Relaxed structures: P63mc CdBr2(0001) [4H polytype] on C2/m MnPS3(001)

7 cells of CdBr2(0001) on 3 of MnPS3(001), with [1-540] along [010]; the film is strained by −1.1% and −1.1% in the plane and +1.6% along its normal. The learned potential PET-MAD placed the film on the substrate, for up to three pairs of terminations. DFT then relaxed up to 6 Å on each side of the interface, with the rest of the substrate held and the rest of the film rigid, and the same atoms of each slab alone.

The interface (56 Br, 28 Cd, 18 Mn, 18 P and 54 S atoms), relaxed in r2SCAN+rVV10:
174
Lattice="0 10.4383 0 -9.0411 5.2192 0 0 0 56" pbc="T T F"
S -2.995 3.523 7.026
S -5.934 5.219 7.034
S -9.023 6.915 7.026
S -2.995 6.915 7.026
S -6.009 8.742 7.026
S -8.947 10.438 7.034
S -2.92 10.438 7.034
S -6.009 12.134 7.026
S -9.023 13.962 7.026
P -3.972 5.219 7.546
P -6.986 10.438 7.546
P -0.959 10.438 7.546
Mn -0.961 3.475 8.643
Mn -6.989 6.963 8.643
Mn -0.961 6.963 8.643
Mn -3.975 8.694 8.643
Mn -3.975 12.182 8.643
Mn -6.989 13.913 8.643
P -3.978 5.219 9.74
P -6.992 10.438 9.74
P -0.964 10.438 9.74
S -1.941 1.696 10.26
S -4.955 3.523 10.26
S -8.044 5.219 10.252
S -2.017 5.219 10.252
S -4.955 6.915 10.26
S -7.968 8.742 10.26
S -1.941 8.742 10.26
S -5.03 10.438 10.252
S -7.968 12.134 10.26
S -1.008 3.523 13.523
S -3.946 5.219 13.531
S -7.035 6.915 13.523
S -1.008 6.915 13.523
S -4.022 8.742 13.523
S -6.96 10.438 13.531
S -0.932 10.438 13.531
S -4.022 12.134 13.523
S -7.035 13.962 13.523
P -8.012 5.219 14.043
P -1.985 5.219 14.043
P -4.998 10.438 14.043
Mn -1.988 1.744 15.14
Mn -5.001 3.475 15.14
Mn -5.001 6.963 15.14
Mn -8.015 8.694 15.14
Mn -1.988 8.694 15.14
Mn -8.015 12.182 15.14
P -8.018 5.219 16.237
P -1.99 5.219 16.237
P -5.004 10.438 16.237
S -6.057 5.219 16.749
S -0.029 5.219 16.749
S -3.043 10.438 16.749
S -2.967 3.523 16.757
S -8.995 6.915 16.757
S -2.967 6.915 16.757
S -5.981 8.742 16.757
S -5.981 12.134 16.757
S -8.995 13.962 16.757
S -2.032 1.702 20.01
S -5.045 3.52 20.019
S -7.99 5.22 20.025
S -1.962 5.217 20.025
S -5.048 6.92 20.02
S -8.057 8.738 20.017
S -2.035 8.737 20.01
S -4.98 10.441 20.023
S -8.059 12.136 20.016
P -6.025 5.219 20.541
P -9.038 10.437 20.538
P -3.011 10.44 20.527
Mn 0 1.743 21.634
Mn -3.012 3.478 21.637
Mn -3.018 6.961 21.634
Mn -6.03 8.697 21.639
Mn -0.001 8.691 21.629
Mn -6.027 12.182 21.639
P -6.029 5.218 22.741
P 0 5.219 22.738
P -3.011 10.441 22.723
S -0.992 6.916 23.246
S -3.997 8.748 23.245
S -1.047 10.43 23.229
S -3.983 12.142 23.248
S -0.976 3.517 23.258
S -4.067 5.22 23.262
S -7.01 6.917 23.264
S -7.08 10.444 23.262
S -7.012 13.954 23.256
Br -2.468 4.16 26.693
Br -6.336 4.913 26.704
Br -3.745 7.879 26.718
Br -7.631 8.633 26.696
Br -1.176 10.874 26.74
Br -5.049 11.604 26.708
Br -8.9 12.375 26.712
Cd -0.742 2.677 28.288
Cd -4.612 3.415 28.283
Cd -2.026 6.395 28.285
Cd -5.906 7.143 28.288
Cd -3.327 10.124 28.312
Cd -7.193 10.87 28.286
Cd -8.483 14.602 28.311
Br -2.895 1.933 29.879
Br -0.307 4.909 29.866
Br -4.181 5.649 29.872
Br -8.054 6.407 29.877
Br -1.599 8.629 29.882
Br -5.48 9.376 29.878
Br -6.758 13.11 29.877
Br -2.457 4.169 33.041
Br -6.332 4.914 33.041
Br -3.749 7.897 33.041
Br -7.624 8.642 33.041
Br -1.166 10.879 33.041
Br -5.04 11.624 33.041
Br -8.915 12.37 33.041
Cd -2.888 1.931 34.633
Cd -0.305 4.913 34.633
Cd -4.18 5.659 34.633
Cd -8.055 6.404 34.633
Cd -1.597 8.641 34.633
Cd -5.471 9.387 34.633
Cd -6.763 13.115 34.633
Br -0.736 2.676 36.231
Br -4.61 3.421 36.231
Br -2.027 6.404 36.231
Br -5.902 7.149 36.231
Br -3.319 10.132 36.231
Br -7.194 10.877 36.231
Br -8.485 14.605 36.231
Br -2.458 4.166 39.461
Br -6.332 4.912 39.461
Br -3.749 7.894 39.461
Br -7.624 8.64 39.461
Br -1.166 10.877 39.461
Br -5.041 11.622 39.461
Br -8.915 12.368 39.461
Cd -0.734 2.676 41.051
Cd -4.609 3.421 41.051
Cd -2.026 6.404 41.051
Cd -5.901 7.149 41.051
Cd -3.318 10.132 41.051
Cd -7.192 10.877 41.051
Cd -8.484 14.605 41.051
Br -2.887 1.931 42.644
Br -0.303 4.913 42.644
Br -4.178 5.659 42.644
Br -8.053 6.404 42.644
Br -1.595 8.641 42.644
Br -5.47 9.387 42.644
Br -6.761 13.115 42.644
Br -2.453 4.17 45.801
Br -6.328 4.915 45.801
Br -3.745 7.898 45.801
Br -7.62 8.643 45.801
Br -1.162 10.88 45.801
Br -5.036 11.626 45.801
Br -8.911 12.371 45.801
Cd -2.885 1.931 47.384
Cd -0.301 4.913 47.384
Cd -4.176 5.659 47.384
Cd -8.051 6.404 47.384
Cd -1.593 8.641 47.384
Cd -5.468 9.387 47.384
Cd -6.759 13.115 47.384
Br -0.733 2.675 48.972
Br -4.607 3.421 48.972
Br -2.024 6.404 48.972
Br -5.899 7.149 48.972
Br -3.316 10.131 48.972
Br -7.191 10.877 48.972
Br -8.482 14.605 48.972

The strained slab of P63mc CdBr2(0001) [4H polytype] alone (56 Br and 28 Cd atoms), relaxed in r2SCAN+rVV10:
84
Lattice="0 10.4383 0 -9.0411 5.2192 0 0 0 35.84" pbc="T T F"
Br -2.461 4.164 6.783
Br -6.335 4.909 6.783
Br -3.752 7.892 6.783
Br -7.627 8.637 6.783
Br -1.169 10.874 6.783
Br -5.044 11.62 6.783
Br -8.918 12.365 6.783
Cd -0.737 2.674 8.368
Cd -4.612 3.42 8.368
Cd -2.029 6.402 8.368
Cd -5.904 7.148 8.368
Cd -3.321 10.13 8.368
Cd -7.195 10.876 8.368
Cd -8.487 14.604 8.368
Br -2.89 1.929 9.951
Br -0.307 4.911 9.951
Br -4.182 5.657 9.951
Br -8.057 6.403 9.951
Br -1.599 8.639 9.951
Br -5.474 9.385 9.951
Br -6.765 13.113 9.951
Br -2.457 4.171 13.126
Br -6.331 4.916 13.126
Br -3.748 7.899 13.126
Br -7.623 8.644 13.126
Br -1.165 10.881 13.126
Br -5.04 11.627 13.126
Br -8.915 12.372 13.126
Cd -2.888 1.933 14.717
Cd -0.305 4.915 14.717
Cd -4.179 5.661 14.717
Cd -8.054 6.407 14.717
Cd -1.596 8.643 14.717
Cd -5.471 9.389 14.717
Cd -6.763 13.117 14.717
Br -0.735 2.678 16.316
Br -4.61 3.424 16.316
Br -2.027 6.406 16.316
Br -5.901 7.152 16.316
Br -3.318 10.134 16.316
Br -7.193 10.88 16.316
Br -8.485 14.608 16.316
Br -2.457 4.169 19.546
Br -6.332 4.914 19.546
Br -3.749 7.896 19.546
Br -7.623 8.642 19.546
Br -1.165 10.879 19.546
Br -5.04 11.624 19.546
Br -8.915 12.37 19.546
Cd -0.734 2.678 21.136
Cd -4.609 3.423 21.136
Cd -2.025 6.406 21.136
Cd -5.9 7.151 21.136
Cd -3.317 10.134 21.136
Cd -7.192 10.879 21.136
Cd -8.483 14.607 21.136
Br -2.886 1.933 22.729
Br -0.303 4.915 22.729
Br -4.178 5.661 22.729
Br -8.052 6.407 22.729
Br -1.594 8.643 22.729
Br -5.469 9.389 22.729
Br -6.761 13.117 22.729
Br -2.453 4.172 25.886
Br -6.327 4.918 25.886
Br -3.744 7.9 25.886
Br -7.619 8.646 25.886
Br -1.161 10.882 25.886
Br -5.036 11.628 25.886
Br -8.911 12.373 25.886
Cd -2.884 1.933 27.469
Cd -0.301 4.915 27.469
Cd -4.176 5.661 27.469
Cd -8.05 6.407 27.469
Cd -1.593 8.643 27.469
Cd -5.467 9.389 27.469
Cd -6.759 13.117 27.469
Br -0.732 2.678 29.057
Br -4.607 3.423 29.057
Br -2.024 6.406 29.057
Br -5.898 7.151 29.057
Br -3.315 10.134 29.057
Br -7.19 10.879 29.057
Br -8.482 14.607 29.057
